Relaxed crystal structures

TaIr3 (P63/mmc), no spin, relaxed in PBE:
{"group": "P6_3/mmc", "cell": {"a": 5.576, "c": 4.483}, "sites": [["Ta", "2c", "1/3", "2/3", 0.25], ["Ir", "6h", 0.8359, 0.6718, 0.25]]}
